Relaxed crystal structures

AlPO4 (P21), relaxed in HSE06:
{"group": "P2_1", "cell": {"a": 5.076, "b": 8.428, "c": 5.139, "beta": 119.45}, "sites": [["Al", "2a", 0.0954, 0, 0.3326], ["P", "2a", 0.234, 0.6254, 0.3262], ["O", "2a", 0.0466, 0.5267, 0.4244], ["O", "2a", 0.1538, 0.7995, 0.3152], ["O", "2a", 0.1688, 0.5701, 1.0178], ["O", "2a", 0.4303, 0.1045, 0.4541]]}

AlOF (Pnma), relaxed in HSE06:
{"group": "Pbnm", "cell": {"a": 4.445, "b": 9.041, "c": 3.058}, "sites": [["Al", "4c", 0.1268, 0.1033, 0.25], ["O", "4c", 0.7818, 0.9857, 0.25], ["F", "4c", 0.3702, 0.2573, 0.25]]}

AlOF (Pnma), relaxed in HSE06:
{"group": "Pbnm", "cell": {"a": 4.739, "b": 8.914, "c": 2.868}, "sites": [["Al", "4c", 0.0144, 0.1594, 0.25], ["F", "4c", 0.8107, 0.9702, 0.25], ["O", "4c", 0.3286, 0.2707, 0.25]]}

NaAlF4 (Cmcm), relaxed in HSE06:
{"group": "Cmcm", "cell": {"a": 3.628, "b": 15.052, "c": 5.28}, "sites": [["Na", "4c", 0, 0.3041, 0.25], ["Al", "4c", 0, 0.0843, 0.25], ["F", "4c", 0, 0.5802, 0.25], ["F", "4a", 0, 0, 0], ["F", "8f", 0, 0.1687, 0.0148]]}

LiCaAlF6 (P312), relaxed in HSE06:
{"group": "P312", "cell": {"a": 5.006, "c": 4.859}, "sites": [["Ca", "1a", 0, 0, 0], ["Li", "1d", "1/3", "2/3", 0.5], ["Al", "1f", "2/3", "1/3", 0.5], ["F", "6l", 0.376, 0.0297, 0.2882]]}

LiMgAlF6 (P312), relaxed in HSE06:
{"group": "P312", "cell": {"a": 4.829, "c": 4.41}, "sites": [["Mg", "1a", 0, 0, 0], ["Li", "1d", "1/3", "2/3", 0.5], ["Al", "1f", "2/3", "1/3", 0.5], ["F", "6l", 0.3542, 0.0268, 0.2682]]}

LiAlF4 (P21/c), relaxed in HSE06:
{"group": "P2_1/c", "cell": {"a": 5.418, "b": 4.531, "c": 5.263, "beta": 113.34}, "sites": [["Al", "2a", 0, 0, 0], ["Li", "2d", 0.5, 0, 0.5], ["F", "4e", 0.877, 0.2768, 0.1803], ["F", "4e", 0.3162, 0.1692, 0.1281]]}

LiAlF4 (Cccm), relaxed in HSE06:
{"group": "Cccm", "cell": {"a": 11.306, "b": 4.896, "c": 5.191}, "sites": [["Al", "4e", 0.25, 0.25, 0], ["Li", "4a", 0, 0, 0.25], ["F", "8g", 0.2828, 0, 0.25], ["F", "8l", 0.0984, 0.1487, 0]]}

LiAlF4 (F-43m), relaxed in HSE06:
{"group": "F-43m", "cell": {"a": 8.152}, "sites": [["Li", "4a", 0, 0, 0], ["Al", "4c", 0.25, 0.25, 0.25], ["F", "16e", 0.1312, 0.1312, 0.1312]]}

LiAlF4 (C2/c), relaxed in HSE06:
{"group": "C2/c", "cell": {"a": 11.308, "b": 4.893, "c": 5.192, "beta": 89.76}, "sites": [["Al", "4c", 0.25, 0.25, 0], ["Li", "4e", 0, 0.001, 0.25], ["F", "8f", 0.2829, 0.9915, 0.2422], ["F", "8f", 0.0985, 0.1483, -0.0013]]}

LiBeAlF6 (P1), relaxed in r2SCAN:
{"group": "P1", "cell": {"a": 4.816, "b": 4.864, "c": 4.925, "alpha": 77.58, "beta": 77.56, "gamma": 118.25}, "sites": [["Al", "1a", 0, 0, 0], ["Be", "1a", 0.536, 0.1828, 0.3617], ["Li", "1a", 0.8209, 0.5013, 0.6682], ["F", "1a", 0.2713, 0.1482, 0.216], ["F", "1a", 0.6556, 0.9579, 0.2852], ["F", "1a", 0.8516, 0.5592, 0.2614], ["F", "1a", 0.7652, 0.783, 0.8132], ["F", "1a", 0.3926, 0.0881, 0.7124], ["F", "1a", 0.0895, 0.388, 0.7897]]}
